Relaxed structures: Ag3InAl2Se6

The Al and In atoms of Ag3InAl2Se6 were arranged in different patterns on the sites that they share. All patterns used one cell of 24 atoms with 6 of these sites, and the atoms and the lattice relaxed.

Ag3InAl2Se6 (I-4), relaxed in HSE06 (VASP):
{"group": "I-4", "cell": {"a": 6.052, "c": 33.891}, "sites": [["Ag", "2a", 0, 0, 0], ["Ag", "2c", 0, 0.5, 0.25], ["Ag", "4e", 0, 0, 0.3361], ["Ag", "4f", 0, 0.5, 0.5794], ["Al", "2b", 0, 0, 0.5], ["Al", "2d", 0, 0.5, 0.75], ["Al", "4f", 0, 0.5, 0.0803], ["In", "4e", 0, 0, 0.1657], ["Se", "8g", 0.211, 0.7486, 0.4601], ["Se", "8g", 0.2241, 0.7382, 0.1201], ["Se", "8g", 0.2278, 0.7335, 0.7902]]}

Ag3InAl2Se6 (I-42d), relaxed in PBEsol (VASP):
{"group": "I-42d", "cell": {"a": 5.959, "c": 33.972}, "sites": [["Ag", "4a", 0, 0, 0], ["Ag", "8c", 0, 0, 0.3348], ["Al", "8c", 0, 0, 0.165], ["In", "4b", 0, 0, 0.5], ["Se", "8d", 0.2223, 0.75, 0.125], ["Se", "16e", 0.2342, 0.7358, 0.4552]]}

Ag3InAl2Se6 (I-42d), relaxed in r2SCAN (VASP):
{"group": "I-42d", "cell": {"a": 6.046, "c": 33.764}, "sites": [["Ag", "4a", 0, 0, 0], ["Ag", "8c", 0, 0, 0.3348], ["Al", "8c", 0, 0, 0.1649], ["In", "4b", 0, 0, 0.5], ["Se", "8d", 0.215, 0.75, 0.125], ["Se", "16e", 0.2267, 0.7352, 0.455]]}

Ag3InAl2Se6 (I212121), relaxed in PBEsol (VASP):
{"group": "I2_12_12_1", "cell": {"a": 5.95, "b": 5.963, "c": 33.995}, "sites": [["Ag", "4c", 0, 0.25, 0.2893], ["Ag", "4c", 0, 0.25, 0.6313], ["Ag", "4c", 0, 0.25, 0.9543], ["Al", "4c", 0, 0.25, 0.129], ["Al", "4c", 0, 0.25, 0.7905], ["In", "4c", 0, 0.25, 0.4557], ["Se", "4a", 0.2176, 0.5, 0.75], ["Se", "4b", 0.25, 0.0023, 0], ["Se", "8d", 0.2359, 0.4898, 0.0898], ["Se", "8d", 0.2463, 0.0301, 0.17]]}

Ag3InAl2Se6 (I212121), relaxed in r2SCAN (VASP):
{"group": "I2_12_12_1", "cell": {"a": 6.033, "b": 6.052, "c": 33.792}, "sites": [["Ag", "4c", 0, 0.25, 0.2891], ["Ag", "4c", 0, 0.25, 0.6317], ["Ag", "4c", 0, 0.25, 0.9541], ["Al", "4c", 0, 0.25, 0.1294], ["Al", "4c", 0, 0.25, 0.7903], ["In", "4c", 0, 0.25, 0.4554], ["Se", "4a", 0.21, 0.5, 0.75], ["Se", "4b", 0.25, 0.005, 0.5], ["Se", "8d", 0.2286, 0.489, 0.0903], ["Se", "8d", 0.2465, 0.0377, 0.1703]]}
